Relaxed structures from a DFT study of the aqueous cleavage of the Si-C bond of Si(OH)2F-CH2SiH3 (a cluster model of SiC or SiCO) by acid hydrolysis with H3O⁺; 3 further explicit waters

They can include metastable forms and fragments. Learned potentials proposed many of the starting structures.

The reactants' complex (1 C, 1 F, 16 H, 6 O and 2 Si atoms, charge +1, singlet), relaxed in B3LYP-D4 in a continuum of water:
26
pbc="F F F"
O -0.713 -1.314 0.168
Si 0.028 -1.259 -1.278
O 1.517 -0.595 -1.031
F 0.289 -2.776 -1.787
C -1.001 -0.38 -2.514
Si -1.072 1.497 -2.412
O 1.878 1.546 0.701
O 0.442 0.77 2.646
O -1.904 0.742 1.625
O 0.684 -1.854 2.446
H -0.212 -1.603 0.973
H 2.158 -0.558 -1.759
H -2.03 -0.776 -2.452
H -0.622 -0.641 -3.519
H -1.565 1.941 -1.085
H -1.99 2.023 -3.454
H 0.276 2.078 -2.631
H -1.682 0.046 0.966
H 2.818 1.644 0.918
H 1.828 0.803 0.054
H 0.603 -0.222 2.693
H 1.061 1.118 1.888
H -2.115 1.532 1.101
H -0.521 0.856 2.285
H 0.264 -2.41 3.123
H 1.582 -2.208 2.336

The products' complex (1 C, 1 F, 16 H, 6 O and 2 Si atoms, charge +1, singlet), relaxed in B3LYP-D4 in a continuum of water:
26
pbc="F F F"
O -1.195 2.061 -1.404
Si 0.189 2.538 -0.737
O 0.14 2.978 0.825
F 0.584 3.892 -1.499
C 0.062 -0.592 1.924
Si 1.786 -1.267 1.67
O -1.152 -2.029 -1.151
O 0.88 -1.048 -2.142
O -2.623 -0.023 -0.422
O 1.33 1.403 -1.032
H -1.719 1.305 -1.036
H 0.012 2.311 1.517
H -0.611 -1.373 2.313
H -0.351 -0.229 0.972
H 2.703 -0.217 1.152
H 1.781 -2.391 0.696
H 2.354 -1.775 2.948
H -0.924 -2.559 -0.367
H 0.073 0.245 2.642
H -1.752 -1.267 -0.839
H -0.239 -1.606 -1.56
H 1.661 -1.597 -1.96
H -3.534 -0.055 -0.76
H -2.703 0.038 0.545
H 2.176 1.423 -0.556
H 1.071 -0.165 -1.739

An intermediate (1 C, 1 F, 16 H, 6 O and 2 Si atoms, charge +1, singlet), relaxed in B3LYP-D4 in a continuum of water:
26
pbc="F F F"
O 1.746 -0.994 -0.728
Si 1.23 -1.367 0.737
O -0.184 -2.079 0.924
F 2.344 -2.282 1.422
C 1.278 0.258 1.841
Si 1.06 2.029 2.712
O -1.802 -1.379 -2.93
O -2.259 -1.04 -0.185
O 0.212 0.375 -2.346
O -0.882 1.361 -0.02
H 1.186 -0.474 -1.387
H -1.514 -2.26 -3.22
H 1.014 -0.29 2.76
H 2.345 0.433 1.628
H -0.352 2.095 3.126
H 1.417 3.022 1.684
H 1.998 2.009 3.849
H -2.503 -1.125 -3.552
H 0.482 0.645 1.151
H -2.192 -1.22 -1.15
H -1.988 -0.098 -0.098
H -1.033 -1.713 0.481
H -0.498 -0.224 -2.689
H 0.622 0.793 -3.119
H -0.503 1.26 -0.923
H -1.224 2.266 0.031
